Relaxed structures from a DFT study of Sn on P's site at the intrinsic stacking fault on (111) in GaP (F-43m)

They can include metastable forms, forms that only their symmetry keeps from distorting, and reference structures, such as a clean host or a free molecule. Many lattices were held, and may come from another functional. Learned potentials proposed many of the starting structures, and made any amorphous part.

A periodic cell with the fault and a point defect at one site (96 Ga, 95 P and 1 Sn atoms, charge -1), relaxed in r2SCAN:
192
Lattice="11.5961 -6.695 0 0 13.3901 0 0 0 25.2799" pbc="T T T"
P 5.788 -3.342 2.34
P 9.662 -3.348 2.344
P 0 0 2.348
P 3.866 0.001 2.344
P 1.935 3.347 2.344
P 9.665 3.346 2.344
P 5.809 3.353 2.339
P 0.001 6.682 2.339
P 7.731 6.696 2.344
P 1.932 10.041 2.344
P 7.731 0 2.353
P 3.866 6.695 2.353
Ga 7.72 -4.457 3.12
Ga 1.935 -1.117 3.137
Ga 5.796 -1.114 3.143
Ga 9.663 -1.12 3.143
Ga 0.001 2.234 3.137
Ga 3.878 2.238 3.12
Ga 7.735 2.233 3.143
Ga 1.934 5.575 3.143
Ga 5.801 5.581 3.143
Ga 9.662 5.578 3.137
Ga 0.001 8.913 3.12
Ga 3.862 8.928 3.143
P 7.71 -4.451 5.474
P 1.932 -1.116 5.495
P 5.794 -1.113 5.507
P 9.664 -1.122 5.507
P 0 2.231 5.495
P 3.887 2.243 5.474
P 7.737 2.234 5.507
P 1.934 5.573 5.507
P 5.804 5.582 5.507
P 9.664 5.58 5.495
P 0.001 8.902 5.473
P 3.861 8.929 5.507
Ga 9.637 -5.564 6.26
Ga 3.859 -2.228 6.304
Ga 7.726 -2.232 6.296
Ga 1.96 1.131 6.26
Ga 5.802 1.121 6.296
Ga 9.667 1.111 6.296
Ga 0.001 4.456 6.304
Ga 3.872 4.463 6.296
Ga 7.738 4.467 6.304
Ga 1.931 7.806 6.296
Ga 5.796 7.816 6.296
Ga 0 11.128 6.26
P 9.642 -5.567 8.597
P 1.954 1.128 8.597
P 0 11.134 8.597
P 3.858 -2.227 8.669
P 7.728 -2.234 8.658
P 5.798 1.12 8.658
P 9.668 1.113 8.658
P 0.001 4.454 8.669
P 3.87 4.461 8.658
P 7.74 4.468 8.669
P 1.93 7.809 8.658
P 5.799 7.815 8.658
Ga 0 0 9.305
Ga 7.732 0 9.448
Ga 3.866 6.695 9.449
Ga 9.658 -3.36 9.462
Ga 5.791 -3.343 9.462
Ga 3.858 0.012 9.461
Ga 1.94 3.335 9.462
Ga 9.678 3.348 9.462
Ga 5.806 3.351 9.462
Ga 0.001 6.686 9.462
Ga 7.739 6.707 9.462
Ga 1.919 10.043 9.461
P 5.785 -3.34 11.839
P 9.621 -3.307 11.84
Sn 0 0 11.816
P 3.923 0.016 11.84
P 7.732 0 11.822
P 9.65 3.289 11.84
P 1.976 3.388 11.84
P 5.811 3.354 11.839
P 0.001 6.68 11.839
P 3.866 6.695 11.822
P 7.674 6.711 11.84
P 1.947 9.985 11.84
Ga 3.848 -2.222 12.622
Ga 7.708 -2.206 12.623
Ga 5.833 1.122 12.623
Ga 9.653 1.082 12.623
Ga 0 4.443 12.623
Ga 3.889 4.489 12.623
Ga 7.749 4.473 12.622
Ga 1.944 7.778 12.623
Ga 5.764 7.818 12.623
Ga 9.557 -5.518 12.672
Ga 2.04 1.177 12.672
Ga 0 11.034 12.672
P 9.63 -5.56 15.048
P 3.856 -2.226 15.01
P 7.724 -2.227 15.008
P 1.967 1.135 15.048
P 5.806 1.119 15.008
P 9.663 1.107 15.008
P 0.001 4.452 15.01
P 3.873 4.468 15.008
P 7.741 4.468 15.01
P 1.934 7.802 15.008
P 5.791 7.814 15.008
P 0.001 11.119 15.048
Ga 5.79 -3.343 15.792
Ga 9.655 -3.34 15.815
Ga 0.001 0 15.756
Ga 3.878 0.004 15.815
Ga 7.731 0 15.799
Ga 9.662 3.335 15.815
Ga 1.943 3.356 15.815
Ga 5.807 3.352 15.792
Ga 0.001 6.685 15.792
Ga 3.866 6.695 15.8
Ga 7.72 6.699 15.815
Ga 1.935 10.03 15.815
P 0 0 18.142
P 5.798 -3.348 18.165
P 9.663 -3.338 18.18
P 3.875 -0.004 18.181
P 7.731 -0.001 18.17
P 5.798 3.347 18.165
P 9.656 3.341 18.181
P 1.934 3.357 18.181
P 0 6.695 18.165
P 3.866 6.694 18.17
P 7.722 6.69 18.181
P 1.941 10.036 18.181
Ga 1.929 -1.114 18.945
Ga 0 2.227 18.945
Ga 9.668 5.581 18.945
Ga 7.73 -4.463 18.953
Ga 5.803 -1.12 18.96
Ga 9.664 -1.11 18.96
Ga 3.866 2.232 18.953
Ga 7.726 2.229 18.96
Ga 1.932 5.585 18.96
Ga 5.794 5.575 18.96
Ga 0 8.926 18.953
Ga 3.871 8.924 18.96
P 7.73 -4.464 21.323
P 1.931 -1.115 21.315
P 5.801 -1.118 21.327
P 9.663 -1.113 21.327
P 0 2.229 21.315
P 3.866 2.232 21.323
P 7.728 2.23 21.327
P 1.933 5.582 21.327
P 5.796 5.577 21.327
P 9.666 5.58 21.315
P 0 8.925 21.323
P 3.868 8.924 21.327
Ga 9.664 -5.58 22.106
Ga 3.863 -2.231 22.103
Ga 7.732 -2.233 22.112
Ga 1.932 1.115 22.106
Ga 5.797 1.114 22.112
Ga 9.663 1.117 22.112
Ga 0 4.46 22.103
Ga 3.864 4.463 22.112
Ga 7.734 4.464 22.103
Ga 1.933 7.812 22.112
Ga 5.799 7.809 22.112
Ga 0 11.158 22.106
P 9.664 -5.58 24.473
P 3.862 -2.23 24.468
P 7.73 -2.232 24.477
P 1.933 1.115 24.473
P 5.799 1.115 24.477
P 9.664 1.115 24.477
P 0 4.458 24.468
P 3.866 4.463 24.477
P 7.735 4.465 24.468
P 1.933 7.809 24.477
P 5.798 7.811 24.477
P 0 11.158 24.473
Ga 5.792 -3.345 25.259
Ga 9.664 -3.348 25.262
Ga 0.001 -0.001 25.264
Ga 3.865 -0.001 25.262
Ga 7.731 -0.001 25.268
Ga 1.933 3.347 25.262
Ga 9.664 3.347 25.262
Ga 5.804 3.35 25.258
Ga 0 6.688 25.258
Ga 3.866 6.694 25.268
Ga 7.731 6.694 25.262
Ga 1.933 10.042 25.262

A periodic cell with the fault and a point defect at one site (96 Ga, 95 P and 1 Sn atoms, charge -1), relaxed in r2SCAN:
192
Lattice="11.5961 -6.695 0 0 13.3901 0 0 0 25.2799" pbc="T T T"
P 5.797 -3.347 2.347
P 7.73 0.001 2.347
P 9.665 3.348 2.347
P 0 6.693 2.347
P 3.866 6.694 2.347
P 7.732 6.697 2.347
P 9.665 -3.348 2.355
P 0.001 0 2.351
P 3.865 0 2.35
P 1.933 3.347 2.351
P 5.797 3.347 2.355
P 1.933 10.044 2.355
Ga 7.729 -4.462 3.137
Ga 1.933 -1.115 3.142
Ga 5.799 -1.115 3.138
Ga 9.661 -1.114 3.136
Ga 0.002 2.231 3.142
Ga 3.865 2.231 3.142
Ga 7.734 2.233 3.136
Ga 1.934 5.579 3.139
Ga 5.801 5.581 3.136
Ga 9.663 5.579 3.139
Ga 0 8.924 3.137
Ga 3.866 8.924 3.136
P 7.726 -4.46 5.499
P 1.932 -1.115 5.504
P 5.797 -1.115 5.502
P 9.658 -1.113 5.498
P 0.001 2.231 5.504
P 3.865 2.231 5.503
P 7.736 2.235 5.498
P 1.933 5.578 5.502
P 5.804 5.582 5.498
P 9.664 5.58 5.503
P 0 8.92 5.499
P 3.865 8.921 5.498
Ga 9.657 -5.574 6.286
Ga 7.73 -2.23 6.296
Ga 11.59 -2.229 6.285
Ga 1.933 1.116 6.303
Ga 5.804 1.121 6.285
Ga 9.663 1.116 6.296
Ga 3.873 4.466 6.286
Ga 7.732 4.464 6.296
Ga 1.933 7.81 6.297
Ga 5.798 7.811 6.296
Ga 0.001 11.151 6.286
Ga 3.864 11.151 6.285
P 9.652 -5.573 8.642
P 11.585 -2.225 8.641
P 5.81 1.122 8.642
P 3.877 4.47 8.642
P -0.001 11.145 8.642
P 3.866 11.145 8.641
P 7.732 -2.232 8.659
P 1.933 1.116 8.657
P 9.663 1.115 8.658
P 7.73 4.463 8.659
P 1.933 7.812 8.659
P 5.798 7.811 8.658
Ga 3.887 -0.012 9.421
Ga 1.933 3.372 9.421
Ga 11.575 6.682 9.421
Ga 5.799 -3.348 9.456
Ga 9.666 -3.349 9.461
Ga 7.732 -0.001 9.456
Ga 5.797 3.346 9.461
Ga 9.662 3.346 9.456
Ga 0 6.696 9.456
Ga 3.866 6.696 9.457
Ga 7.73 6.695 9.456
Ga 1.933 10.045 9.461
P 9.67 -3.352 11.836
P 5.8 -3.347 11.829
P 3.886 -0.012 11.77
P 7.732 -0.001 11.829
P 5.791 3.343 11.836
P 9.662 3.348 11.829
P 1.933 3.372 11.77
P 0.001 6.696 11.829
P 3.865 6.697 11.829
P 7.73 6.693 11.829
P 11.575 6.683 11.771
P 1.933 10.05 11.836
Ga 1.933 1.116 12.494
Ga 3.871 -2.219 12.633
Ga 7.736 -2.234 12.629
Ga 5.79 1.104 12.633
Ga 9.663 1.116 12.626
Ga 0.014 4.461 12.634
Ga 3.851 4.462 12.633
Ga 7.725 4.46 12.629
Ga 11.59 4.476 12.633
Ga 1.933 7.817 12.629
Ga 5.798 7.811 12.626
Ga 9.671 7.799 12.633
P 7.744 -2.239 15.006
P 11.583 -2.176 15.011
Sn 1.932 1.116 15.007
P 5.854 1.099 15.011
P 9.664 1.116 15
P 11.554 4.423 15.011
P 3.879 4.521 15.011
P 7.719 4.456 15.006
P 1.933 7.825 15.006
P 5.798 7.811 15
P 9.607 7.794 15.011
P 3.908 11.118 15.011
Ga 9.68 -3.357 15.784
Ga 3.975 -0.062 15.844
Ga 7.763 -0.01 15.792
Ga 11.589 0.032 15.792
Ga 5.782 3.338 15.784
Ga 9.639 3.324 15.792
Ga 1.934 3.473 15.845
Ga 11.488 6.632 15.844
Ga 3.873 6.728 15.792
Ga 7.699 6.685 15.792
Ga 5.823 10.02 15.792
Ga 1.933 10.061 15.784
P 5.807 -3.348 18.167
P 9.668 -3.35 18.158
P 3.905 -0.023 18.209
P 7.736 -0.007 18.166
P 5.794 3.345 18.158
P 9.655 3.347 18.167
P 1.933 3.392 18.209
P 0.004 6.703 18.167
P 3.862 6.703 18.167
P 7.726 6.688 18.167
P 11.558 6.672 18.208
P 1.933 10.047 18.158
Ga 1.934 -1.111 18.942
Ga 9.67 -1.117 18.946
Ga 0.005 2.229 18.942
Ga 3.861 2.229 18.943
Ga 7.727 2.226 18.946
Ga 11.594 2.238 18.946
Ga 5.792 5.578 18.946
Ga 3.869 8.933 18.946
Ga 7.736 8.921 18.946
Ga 5.818 -1.127 18.99
Ga 1.933 5.601 18.99
Ga 9.645 5.568 18.99
P 7.735 -4.466 21.319
P 1.933 -1.117 21.319
P 9.668 -1.118 21.319
P 0 2.232 21.319
P 3.866 2.232 21.319
P 7.727 2.229 21.319
P 5.794 5.577 21.319
P 0 8.931 21.319
P 3.866 8.931 21.319
P 5.814 -1.125 21.352
P 1.933 5.597 21.352
P 9.649 5.57 21.352
Ga 9.665 -5.58 22.11
Ga 3.865 -2.23 22.11
Ga 7.745 -2.239 22.121
Ga 1.933 1.116 22.103
Ga 5.797 1.115 22.11
Ga 9.664 1.116 22.102
Ga 0.002 4.462 22.11
Ga 3.864 4.463 22.11
Ga 7.718 4.456 22.12
Ga 1.934 7.826 22.121
Ga 5.799 7.811 22.102
Ga 0.001 11.159 22.11
P 9.665 -5.579 24.479
P 3.864 -2.231 24.479
P 7.738 -2.235 24.486
P 1.933 1.116 24.474
P 5.797 1.116 24.479
P 9.664 1.116 24.472
P 0 4.462 24.479
P 3.865 4.463 24.479
P 7.724 4.46 24.485
P 1.933 7.818 24.486
P 5.798 7.811 24.471
P 0.001 11.158 24.479
Ga 9.668 -3.35 25.272
Ga 5.798 -3.348 25.262
Ga 0.001 0 25.265
Ga 3.865 0 25.264
Ga 7.731 0 25.261
Ga 1.933 3.347 25.264
Ga 5.794 3.345 25.272
Ga 9.663 3.347 25.261
Ga 0 6.695 25.262
Ga 3.866 6.695 25.261
Ga 7.731 6.695 25.261
Ga 1.933 10.047 25.272

A periodic cell with the fault and a point defect at one site (96 Ga, 95 P and 1 Sn atoms, charge -1), relaxed in r2SCAN:
192
Lattice="11.5961 -6.695 0 0 13.3901 0 0 0 25.2799" pbc="T T T"
P 5.794 -3.346 2.349
P 9.644 -3.336 2.318
P 0.001 0.001 2.341
P 3.866 0.001 2.34
P 7.728 0.003 2.349
P 1.934 3.348 2.34
P 9.668 3.349 2.349
P 5.819 3.36 2.318
P -0.001 6.691 2.349
P 3.866 6.691 2.349
P 7.735 6.698 2.349
P 1.933 10.019 2.318
Ga 7.729 -4.459 3.14
Ga 11.571 -4.447 3.107
Ga 5.794 -1.113 3.144
Ga 9.659 -1.116 3.139
Ga 3.893 2.248 3.106
Ga 7.734 2.236 3.139
Ga 1.933 5.575 3.144
Ga 5.803 5.58 3.139
Ga 9.668 5.582 3.145
Ga 0.003 8.923 3.14
Ga 3.863 8.923 3.139
Ga 1.934 12.244 3.107
P 11.573 -4.449 5.447
P 3.89 2.246 5.446
P 1.933 12.248 5.447
P 7.733 -4.463 5.503
P 5.797 -1.115 5.509
P 9.664 -1.118 5.503
P 7.729 2.233 5.502
P 1.933 5.578 5.509
P 5.798 5.577 5.503
P 9.664 5.58 5.509
P 0.002 8.928 5.503
P 3.863 8.928 5.503
Ga 1.934 1.117 6.148
Ga 9.671 -5.577 6.302
Ga 3.86 -2.226 6.301
Ga 7.731 -2.232 6.301
Ga 5.792 1.118 6.301
Ga 9.663 1.116 6.287
Ga 0.002 4.456 6.301
Ga 3.864 4.457 6.301
Ga 7.731 4.464 6.301
Ga 1.933 7.812 6.301
Ga 5.798 7.811 6.287
Ga 0.006 11.163 6.302
Sn 1.932 1.116 8.649
P 7.742 -2.238 8.667
P 11.578 -2.178 8.669
P 5.854 1.105 8.669
P 9.663 1.115 8.65
P 11.558 4.42 8.669
P 3.884 4.517 8.669
P 7.72 4.457 8.667
P 1.933 7.824 8.667
P 5.798 7.811 8.65
P 9.607 7.8 8.669
P 3.902 11.116 8.669
Ga 7.763 -0.005 9.448
Ga 11.585 0.031 9.448
Ga 9.642 3.321 9.449
Ga 3.877 6.726 9.448
Ga 7.698 6.69 9.449
Ga 5.819 10.017 9.448
Ga 9.677 -3.355 9.456
Ga 3.973 -0.062 9.496
Ga 5.785 3.34 9.455
Ga 1.933 3.472 9.495
Ga 11.488 6.633 9.495
Ga 1.933 10.058 9.456
P 9.67 -3.352 11.842
P 7.736 -0.002 11.835
P 11.595 0.006 11.835
P 5.791 3.344 11.841
P 9.658 3.343 11.835
P 3.866 6.701 11.835
P 7.725 6.693 11.835
P 5.803 10.039 11.835
P 1.933 10.05 11.842
P 3.899 -0.019 11.873
P 1.933 3.386 11.873
P 11.562 6.676 11.873
Ga 7.736 -2.235 12.625
Ga 11.594 -2.222 12.649
Ga 1.932 1.116 12.587
Ga 5.808 1.112 12.649
Ga 9.663 1.116 12.629
Ga 3.867 4.474 12.649
Ga 7.725 4.46 12.625
Ga 11.588 4.456 12.649
Ga 1.932 7.817 12.625
Ga 5.798 7.811 12.629
Ga 9.653 7.807 12.649
Ga 3.873 11.151 12.649
P 9.657 -5.574 15.026
P 7.729 -2.23 15.009
P 11.589 -2.228 15.026
P 1.933 1.116 14.986
P 5.805 1.121 15.026
P 9.664 1.116 15.011
P 3.874 4.467 15.026
P 7.734 4.465 15.01
P 1.933 7.809 15.009
P 5.798 7.811 15.01
P 0.001 11.15 15.026
P 3.865 11.15 15.026
Ga 5.801 -3.35 15.802
Ga 9.657 -3.343 15.809
Ga 0.004 0.002 15.789
Ga 3.861 0.003 15.789
Ga 7.734 0 15.802
Ga 1.933 3.343 15.789
Ga 9.662 3.345 15.803
Ga 5.806 3.352 15.809
Ga -0.001 6.699 15.802
Ga 3.867 6.698 15.803
Ga 7.728 6.695 15.803
Ga 1.934 10.035 15.809
P 5.8 -3.348 18.168
P 9.662 -3.347 18.174
P 0.002 0.001 18.159
P 3.864 0.001 18.159
P 7.733 0 18.169
P 1.933 3.345 18.159
P 5.8 3.349 18.175
P 9.662 3.347 18.169
P 0 6.697 18.169
P 3.866 6.697 18.169
P 7.729 6.695 18.169
P 1.933 10.041 18.174
Ga 5.796 -1.114 18.947
Ga 1.933 5.576 18.947
Ga 9.666 5.581 18.947
Ga 7.73 -4.464 18.957
Ga 1.933 -1.114 18.951
Ga 9.664 -1.115 18.957
Ga 0.002 2.231 18.951
Ga 3.864 2.231 18.951
Ga 7.732 2.231 18.957
Ga 5.798 5.581 18.957
Ga -0.001 8.927 18.957
Ga 3.867 8.927 18.957
P 7.73 -4.463 21.322
P 1.933 -1.115 21.317
P 5.795 -1.114 21.312
P 9.663 -1.115 21.322
P 0.001 2.231 21.317
P 3.865 2.231 21.317
P 7.733 2.232 21.322
P 1.933 5.575 21.312
P 5.799 5.581 21.322
P 9.667 5.581 21.312
P 0 8.926 21.322
P 3.866 8.926 21.322
Ga 9.664 -5.579 22.106
Ga 3.866 -2.231 22.106
Ga 7.726 -2.228 22.102
Ga 1.933 1.116 22.109
Ga 5.798 1.116 22.106
Ga 9.664 1.116 22.113
Ga 0.001 4.463 22.106
Ga 3.865 4.463 22.106
Ga 7.737 4.467 22.103
Ga 1.933 7.805 22.103
Ga 5.798 7.811 22.113
Ga 0 11.159 22.106
P 9.663 -5.578 24.468
P 3.865 -2.233 24.468
P 7.721 -2.226 24.463
P 1.933 1.116 24.472
P 5.799 1.117 24.468
P 9.664 1.116 24.477
P -0.001 4.463 24.468
P 3.867 4.463 24.468
P 7.741 4.469 24.463
P 1.933 7.799 24.464
P 5.798 7.811 24.477
P 0.001 11.157 24.468
Ga 9.653 -3.341 25.244
Ga 5.809 3.354 25.244
Ga 1.933 10.03 25.244
Ga 5.795 -3.346 25.266
Ga 3.868 -0.001 25.262
Ga 7.729 0.002 25.265
Ga 1.933 3.35 25.262
Ga 9.667 3.349 25.266
Ga 0 6.692 25.266
Ga 3.866 6.692 25.266
Ga 7.734 6.698 25.266
Ga 11.595 6.694 25.263

A periodic cell with the fault and a point defect at one site (96 Ga, 95 P and 1 Sn atoms, charge -1), relaxed in r2SCAN:
192
Lattice="11.5961 -6.695 0 0 13.3901 0 0 0 25.2799" pbc="T T T"
P 7.731 0 2.347
P 3.866 6.695 2.347
P 5.805 -3.352 2.362
P 9.664 -3.349 2.355
P 0 0 2.351
P 3.865 0 2.355
P 1.933 3.346 2.356
P 5.792 3.344 2.362
P 9.664 3.348 2.355
P 0 6.702 2.362
P 7.732 6.696 2.355
P 1.932 10.042 2.355
Ga 7.735 -4.466 3.148
Ga 1.932 -1.116 3.14
Ga 5.799 -1.116 3.137
Ga 9.663 -1.115 3.137
Ga 0 2.231 3.141
Ga 3.862 2.229 3.148
Ga 7.731 2.23 3.137
Ga 1.934 5.58 3.138
Ga 5.797 5.58 3.137
Ga 9.664 5.579 3.14
Ga 0 8.931 3.148
Ga 3.866 8.925 3.137
P 7.732 -4.464 5.512
P 1.932 -1.116 5.507
P 5.798 -1.115 5.503
P 9.662 -1.116 5.503
P 0 2.23 5.507
P 3.864 2.231 5.512
P 7.731 2.23 5.503
P 1.934 5.578 5.503
P 5.797 5.58 5.503
P 9.664 5.579 5.507
P 0 8.927 5.512
P 3.864 8.925 5.503
Ga 9.664 -5.58 6.299
Ga 3.866 -2.233 6.289
Ga 7.729 -2.231 6.294
Ga 1.932 1.115 6.299
Ga 5.8 1.116 6.294
Ga 9.663 1.114 6.294
Ga 0 4.464 6.289
Ga 3.866 4.464 6.294
Ga 7.73 4.462 6.288
Ga 1.933 7.809 6.294
Ga 5.796 7.811 6.294
Ga 0 11.159 6.299
P 3.868 -2.234 8.649
P 0 4.466 8.65
P 7.728 4.461 8.649
P 9.663 -5.58 8.66
P 7.728 -2.23 8.656
P 1.932 1.115 8.66
P 5.801 1.116 8.656
P 9.663 1.112 8.656
P 3.867 4.465 8.656
P 1.933 7.807 8.656
P 5.794 7.812 8.656
P 0 11.158 8.66
Ga 9.663 -3.343 9.445
Ga 3.87 -0.003 9.445
Ga 9.658 3.344 9.445
Ga 1.933 3.352 9.445
Ga 7.726 6.692 9.445
Ga 1.938 10.039 9.445
Ga 5.798 -3.348 9.455
Ga 0 -0.001 9.464
Ga 7.731 0 9.458
Ga 5.798 3.347 9.455
Ga 0 6.695 9.455
Ga 3.865 6.695 9.458
P 5.799 -3.349 11.829
P 9.663 -3.336 11.813
P 0 -0.001 11.831
P 3.877 -0.006 11.813
P 7.731 -0.001 11.831
P 5.797 3.347 11.829
P 9.653 3.34 11.813
P 1.933 3.359 11.813
P 0 6.695 11.829
P 3.865 6.695 11.831
P 7.72 6.689 11.812
P 1.943 10.035 11.813
Ga 9.642 -5.568 12.598
Ga 3.865 -2.232 12.629
Ga 7.731 -2.232 12.63
Ga 1.954 1.127 12.598
Ga 5.798 1.115 12.63
Ga 9.663 1.115 12.63
Ga 0 4.462 12.63
Ga 3.865 4.463 12.63
Ga 7.731 4.463 12.629
Ga 1.933 7.81 12.63
Ga 5.798 7.81 12.63
Ga 0 11.133 12.598
P 9.643 -5.567 14.95
P 1.955 1.128 14.95
P 0.001 11.133 14.95
P 3.866 -2.231 15.003
P 7.734 -2.232 15.003
P 5.797 1.114 15.003
P 9.664 1.118 15.003
P 0.001 4.462 15.004
P 3.864 4.463 15.003
P 7.732 4.464 15.003
P 1.934 7.813 15.003
P 5.8 7.809 15.003
Ga 0.002 0 15.668
Ga 9.667 -3.355 15.802
Ga 5.8 -3.348 15.797
Ga 3.859 0.001 15.802
Ga 7.732 0 15.793
Ga 1.931 3.34 15.802
Ga 5.798 3.347 15.797
Ga 9.669 3.354 15.802
Ga 0.001 6.696 15.797
Ga 3.867 6.695 15.793
Ga 7.739 6.696 15.802
Ga 1.929 10.049 15.802
P 5.809 -3.353 18.162
P 9.648 -3.294 18.169
Sn 0.001 0 18.171
P 3.922 -0.013 18.169
P 7.732 0 18.157
P 5.789 3.342 18.163
P 9.627 3.307 18.169
P 1.951 3.402 18.17
P 0.001 6.707 18.163
P 3.867 6.695 18.157
P 7.677 6.683 18.169
P 1.973 10.001 18.169
Ga 7.744 -4.47 18.944
Ga 5.831 -1.124 18.946
Ga 9.657 -1.085 18.946
Ga 3.855 2.224 18.944
Ga 7.71 2.209 18.946
Ga 1.943 5.61 18.946
Ga 5.769 5.571 18.946
Ga 0.002 8.941 18.944
Ga 3.889 8.904 18.946
Ga 2.044 -1.179 18.998
Ga 0.001 2.358 18.999
Ga 9.555 5.517 18.998
P 7.736 -4.465 21.317
P 5.805 -1.123 21.323
P 9.669 -1.108 21.323
P 3.863 2.23 21.317
P 7.723 2.231 21.322
P 1.931 5.588 21.323
P 5.794 5.572 21.322
P 0.001 8.93 21.317
P 3.876 8.926 21.322
P 1.973 -1.138 21.365
P 0.002 2.278 21.366
P 9.626 5.557 21.364
Ga 9.67 -5.582 22.099
Ga 3.886 -2.243 22.146
Ga 7.739 -2.232 22.103
Ga 1.929 1.113 22.099
Ga 5.796 1.11 22.103
Ga 9.661 1.123 22.103
Ga 0.002 4.486 22.147
Ga 3.86 4.463 22.103
Ga 7.713 4.452 22.146
Ga 1.938 7.818 22.103
Ga 5.804 7.805 22.103
Ga 0.001 11.164 22.098
P 9.664 -5.579 24.476
P 3.882 -2.241 24.508
P 7.736 -2.234 24.476
P 1.934 1.116 24.476
P 5.795 1.113 24.476
P 9.664 1.121 24.476
P 0.001 4.482 24.509
P 3.862 4.462 24.476
P 7.716 4.454 24.508
P 1.934 7.815 24.476
P 5.803 7.808 24.476
P 0.001 11.158 24.475
Ga 5.813 -3.355 25.277
Ga 9.666 -3.349 25.266
Ga 0.001 0 25.26
Ga 3.865 -0.001 25.266
Ga 7.732 0 25.258
Ga 1.932 3.346 25.267
Ga 5.786 3.34 25.277
Ga 9.665 3.35 25.266
Ga 0.001 6.711 25.277
Ga 3.867 6.695 25.258
Ga 7.734 6.694 25.266
Ga 1.934 10.044 25.266
